Relaxed structures: Im-3m Li(100) on Cmcm Pd3S(111)

9 cells of Li(100) on 3 of Pd3S(111), with [01-2] along [11-2]; the film is strained by +1.2% and −4.9% in the plane and +3.2% along its normal. The learned potential PET-MAD placed the film on the substrate, for up to three pairs of terminations. DFT then relaxed up to 6 Å on each side of the interface, with the rest of the substrate held and the rest of the film rigid, and the same atoms of each slab alone.

The interface (Li63Pd72S24), relaxed in r2SCAN+rVV10:
159
Lattice="1.4028 7.6458 0 -13.6638 0 0 0 0 38.4" pbc="T T F"
Pd -12.369 5.181 7.118
Pd -7.815 5.181 7.118
Pd -3.26 5.181 7.118
S -10.201 4.148 7.158
S -5.647 4.148 7.158
S -1.092 4.148 7.158
Pd -9.315 2.021 7.446
Pd -4.761 2.021 7.446
Pd -0.206 2.021 7.446
S -11.734 7.491 7.515
S -7.179 7.491 7.515
S -2.624 7.491 7.515
Pd -9.467 7.429 8.12
Pd -4.913 7.429 8.12
Pd -0.358 7.429 8.12
Pd -11.667 3.032 8.745
Pd -7.113 3.032 8.745
Pd -2.558 3.032 8.745
Pd -9.432 4.725 9.273
Pd -4.878 4.725 9.273
Pd -0.323 4.725 9.273
Pd -11.719 6.495 9.6
Pd -7.164 6.495 9.6
Pd -2.609 6.495 9.6
Pd -9.475 2.107 10.221
Pd -4.921 2.107 10.221
Pd -0.366 2.107 10.221
S -11.806 1.81 10.719
S -7.252 1.81 10.719
S -2.697 1.81 10.719
Pd -9.47 7.38 10.988
Pd -4.915 7.38 10.988
Pd -0.361 7.38 10.988
S -8.473 5.327 11.244
S -3.919 5.327 11.244
S 0.636 5.327 11.244
Pd -10.798 4.969 11.753
Pd -6.244 4.969 11.753
Pd -1.689 4.969 11.753
Pd -13.167 0.65 12.404
Pd -8.612 0.65 12.404
Pd -4.058 0.65 12.404
Pd -10.858 2.317 12.761
Pd -6.304 2.317 12.761
Pd -1.749 2.317 12.761
Pd -8.55 3.983 13.117
Pd -3.995 3.983 13.117
Pd 0.559 3.983 13.117
Pd -9.528 7.34 13.794
Pd -4.974 7.34 13.794
Pd -0.419 7.34 13.794
S -11.84 6.974 14.326
S -7.285 6.974 14.326
S -2.731 6.974 14.326
Pd -10.858 4.912 14.546
Pd -6.304 4.912 14.546
Pd -1.749 4.912 14.546
S -9.877 2.849 14.765
S -5.322 2.849 14.765
S -0.767 2.849 14.765
Pd -12.192 2.451 15.269
Pd -7.639 2.5 15.307
Pd -3.097 2.549 15.363
Pd 0.487 5.79 15.931
Pd -4.066 5.835 15.975
Pd -8.637 5.85 15.978
Pd -10.886 7.514 16.346
Pd -6.314 7.54 16.296
Pd -1.722 7.516 16.255
Pd -5.402 1.523 16.686
Pd -9.969 1.613 16.739
Pd -0.887 1.627 16.722
Pd -1.842 4.674 17.339
Pd -10.955 4.862 17.4
Pd -6.405 4.92 17.37
S -8.709 4.521 17.887
S -4.157 4.515 17.896
S 0.429 4.561 17.889
Pd -12.294 2.502 18.084
Pd -7.636 2.528 18.157
S -2.209 0.392 18.272
Pd -3.321 2.41 18.348
S -11.333 0.347 18.45
S -6.74 0.38 18.37
Pd -3.081 7.345 18.659
Pd -9.022 0.029 18.771
Pd -0.006 0.102 18.853
Pd -10.038 3.19 19.593
Pd -0.605 6.003 19.568
Pd -0.828 3.238 19.834
Pd -5.524 3.895 19.83
Pd -7.832 5.205 19.929
Pd -10.537 6 19.942
Li -5.431 1.546 19.957
Pd -3.032 4.914 19.953
Li -1.873 1.017 20.41
Li -12.404 1.656 20.351
Pd -5.417 6.675 20.372
Li -8.117 1.701 20.543
Li -10.413 0.088 20.762
Pd -12.196 4.173 21.073
Li -2.651 7.024 21.109
Li -3.37 2.875 21.194
Li 0.985 6.735 21.271
Li -9.39 4.416 21.582
Li -1.054 4.91 21.89
Li -6.806 3.737 22.029
Li -4.391 5.031 22.089
Li -7.306 6.577 22.202
Li -0.172 2.254 22.349
Li -10.7 2.509 22.345
Li -6.226 0.311 22.514
Li -10.67 6.296 22.539
Li -2.93 0.89 23.168
Li -12.326 4.279 23.742
Li -8.36 1.574 24.094
Li -5.107 2.507 24.161
Li -11.381 0.605 24.324
Li -2.026 3.361 24.287
Li -2.834 6.4 24.306
Li 0.607 7.337 24.272
Li -9.004 4.81 24.415
Li -5.919 5.717 24.457
Li -6.204 0.222 26.067
Li -3.011 1.071 26.067
Li 0.181 1.921 26.067
Li -10.291 2.77 26.067
Li -7.099 3.62 26.067
Li -3.906 4.469 26.067
Li -0.714 5.319 26.067
Li -11.186 6.169 26.067
Li -7.993 7.018 26.067
Li -11.44 0.651 27.805
Li -8.248 1.5 27.805
Li -5.055 2.35 27.805
Li -1.863 3.199 27.805
Li -12.335 4.049 27.805
Li -9.142 4.898 27.805
Li -5.95 5.748 27.805
Li -2.758 6.598 27.805
Li 0.434 7.447 27.805
Li -6.205 0.232 29.552
Li -3.013 1.082 29.552
Li 0.18 1.931 29.552
Li -10.292 2.781 29.552
Li -7.099 3.63 29.552
Li -3.907 4.48 29.552
Li -0.715 5.329 29.552
Li -11.187 6.179 29.552
Li -7.994 7.028 29.552
Li -11.443 0.66 31.452
Li -8.251 1.509 31.452
Li -5.058 2.359 31.452
Li -1.866 3.208 31.452
Li -12.338 4.058 31.452
Li -9.145 4.907 31.452
Li -5.953 5.757 31.452
Li -2.761 6.606 31.452
Li 0.431 7.456 31.452

The strained slab of Im-3m Li(100) alone (Li63), relaxed in r2SCAN+rVV10:
63
Lattice="1.4028 7.6458 0 -13.6638 0 0 0 0 24" pbc="T T F"
Li -11.465 0.617 6.615
Li -8.273 1.467 6.615
Li -5.081 2.316 6.615
Li -1.889 3.166 6.615
Li -12.36 4.016 6.615
Li -9.168 4.865 6.615
Li -5.976 5.715 6.615
Li -2.783 6.564 6.615
Li 0.409 7.414 6.615
Li -6.228 0.19 8.516
Li -3.035 1.039 8.516
Li 0.157 1.889 8.516
Li -10.315 2.738 8.516
Li -7.122 3.588 8.516
Li -3.93 4.437 8.516
Li -0.738 5.287 8.516
Li -11.21 6.136 8.516
Li -8.017 6.986 8.516
Li -11.463 0.609 10.263
Li -8.271 1.459 10.263
Li -5.079 2.309 10.263
Li -1.886 3.158 10.263
Li -12.358 4.008 10.263
Li -9.165 4.857 10.263
Li -5.973 5.707 10.263
Li -2.781 6.556 10.263
Li 0.411 7.406 10.263
Li -6.227 0.18 12
Li -3.034 1.03 12
Li 0.158 1.879 12
Li -10.314 2.729 12
Li -7.122 3.578 12
Li -3.929 4.428 12
Li -0.737 5.277 12
Li -11.208 6.127 12
Li -8.016 6.977 12
Li -11.463 0.609 13.737
Li -8.271 1.459 13.737
Li -5.078 2.308 13.737
Li -1.886 3.158 13.737
Li -12.358 4.008 13.737
Li -9.165 4.857 13.737
Li -5.973 5.707 13.737
Li -2.781 6.556 13.737
Li 0.411 7.406 13.737
Li -6.228 0.191 15.484
Li -3.035 1.04 15.484
Li 0.157 1.89 15.484
Li -10.315 2.739 15.484
Li -7.122 3.589 15.484
Li -3.93 4.438 15.484
Li -0.738 5.288 15.484
Li -11.209 6.137 15.484
Li -8.017 6.987 15.484
Li -11.466 0.618 17.385
Li -8.273 1.468 17.385
Li -5.081 2.317 17.385
Li -1.889 3.167 17.385
Li -12.361 4.016 17.385
Li -9.168 4.866 17.385
Li -5.976 5.715 17.385
Li -2.784 6.565 17.385
Li 0.409 7.415 17.385

The interface (Li63Pd72S24), relaxed in r2SCAN+rVV10:
159
Lattice="1.4028 7.6458 0 -13.6638 0 0 0 0 38.4" pbc="T T F"
Pd -9.51 5.11 7.009
Pd -4.956 5.11 7.009
Pd -0.401 5.11 7.009
Pd -11.791 3.79 7.448
Pd -7.237 3.79 7.448
Pd -2.682 3.79 7.448
Pd -11.689 6.645 7.473
Pd -7.134 6.645 7.473
Pd -2.58 6.645 7.473
Pd -9.527 2.229 8.004
Pd -4.972 2.229 8.004
Pd -0.417 2.229 8.004
S -11.867 1.733 8.424
S -7.312 1.733 8.424
S -2.758 1.733 8.424
Pd -9.39 7.412 8.762
Pd -4.836 7.412 8.762
Pd -0.281 7.412 8.762
S -8.388 5.33 8.942
S -3.834 5.33 8.942
S 0.721 5.33 8.942
Pd -10.713 5.079 9.641
Pd -6.159 5.079 9.641
Pd -1.604 5.079 9.641
Pd -13.12 0.669 10.194
Pd -8.565 0.669 10.194
Pd -4.01 0.669 10.194
Pd -10.845 2.302 10.505
Pd -6.29 2.302 10.505
Pd -1.736 2.302 10.505
Pd -8.518 3.978 10.863
Pd -3.963 3.978 10.863
Pd 0.592 3.978 10.863
Pd -9.509 7.337 11.59
Pd -4.954 7.337 11.59
Pd -0.4 7.337 11.59
S -11.84 6.974 12.097
S -7.285 6.974 12.097
S -2.731 6.974 12.097
Pd -10.858 4.912 12.316
Pd -6.304 4.912 12.316
Pd -1.749 4.912 12.316
S -9.877 2.849 12.535
S -5.322 2.849 12.535
S -0.767 2.849 12.535
Pd -12.188 2.483 13.068
Pd -7.634 2.483 13.068
Pd -3.079 2.483 13.068
Pd -8.612 5.84 13.745
Pd -4.058 5.84 13.745
Pd 0.497 5.84 13.745
Pd -10.858 7.507 14.101
Pd -6.304 7.507 14.101
Pd -1.749 7.507 14.101
Pd -9.953 1.527 14.457
Pd -5.398 1.527 14.457
Pd -0.843 1.527 14.457
Pd -1.812 4.879 15.106
Pd -10.936 4.893 15.174
Pd -6.413 4.948 15.17
S -4.184 4.471 15.618
S 0.422 4.485 15.661
S -8.723 4.552 15.722
Pd -3.163 2.446 15.83
Pd -7.695 2.52 15.777
Pd -12.268 2.423 15.886
S -11.289 0.372 16.106
S -2.182 0.398 16.079
S -6.75 0.454 16.128
Pd -12.217 7.566 16.568
Pd -7.679 7.622 16.648
Pd -4.531 0.068 16.704
Pd -9.963 3.196 17.314
Pd -0.911 3.364 17.27
Pd -5.503 3.451 17.367
Pd -3.161 5.005 17.58
Pd -12.292 4.969 17.691
Pd -5.468 6.391 17.705
Pd -7.827 5 17.778
Pd -0.899 6.575 17.846
Pd -10.026 6.613 17.994
Pd -7.38 1.52 18.325
Pd -3.232 2.26 18.599
Pd -12.363 2.336 18.741
Pd -0.116 0.032 19.347
S -0.987 2.146 19.261
S -10.127 1.966 19.371
Pd -4.816 0.151 19.535
S -5.511 2.385 19.491
S -2.385 5.688 19.633
Pd -7.822 7.482 19.598
S -11.377 5.65 19.773
Pd -8.561 3.444 20.042
Li -2.391 0.232 20.11
S -7.182 5.324 20.074
Pd -0.097 5.341 20.226
Li -5.233 6.414 20.242
Li -11.556 0.332 20.26
Pd -4.154 4.216 20.279
Li -11.391 3.596 20.732
Li -7.201 1.299 20.814
Li -1.901 3.551 20.799
Li -9.396 5.564 20.953
Li -4.283 1.829 21.403
Li 0.083 1.89 21.387
Li -6.417 3.754 21.681
Li -2.507 6.261 21.744
Li -9.674 1.766 21.758
Li -12.092 6.605 21.824
Li -7.305 6.645 22.152
Li -0.311 4.876 22.8
Li -3.71 4.1 22.905
Li -4.462 7.445 22.978
Li -2.381 0.557 23.116
Li -8.87 4.284 23.832
Li -11.166 0.142 23.937
Li -11.828 3.366 24.041
Li -8.003 1.225 24.221
Li -1.426 2.787 24.403
Li -4.765 1.93 24.46
Li -5.751 5.279 24.458
Li -2.373 6.119 24.646
Li 0.953 6.93 24.606
Li -2.657 0.605 26.162
Li -13.129 1.455 26.162
Li -9.936 2.304 26.162
Li -6.744 3.154 26.162
Li -3.552 4.003 26.162
Li -0.36 4.853 26.162
Li -10.831 5.702 26.162
Li -7.639 6.552 26.162
Li -4.447 7.401 26.162
Li -11.085 0.185 27.899
Li -7.893 1.034 27.899
Li -4.701 1.884 27.899
Li -1.509 2.733 27.899
Li -11.98 3.583 27.899
Li -8.788 4.432 27.899
Li -5.596 5.282 27.899
Li -2.403 6.131 27.899
Li 0.789 6.981 27.899
Li -2.658 0.616 29.646
Li -13.13 1.465 29.646
Li -9.937 2.315 29.646
Li -6.745 3.164 29.646
Li -3.553 4.014 29.646
Li -0.36 4.863 29.646
Li -10.832 5.713 29.646
Li -7.64 6.562 29.646
Li -4.448 7.412 29.646
Li -11.088 0.194 31.547
Li -7.896 1.043 31.547
Li -4.704 1.893 31.547
Li -1.512 2.742 31.547
Li -11.983 3.592 31.547
Li -8.791 4.441 31.547
Li -5.599 5.291 31.547
Li -2.406 6.14 31.547
Li 0.786 6.99 31.547
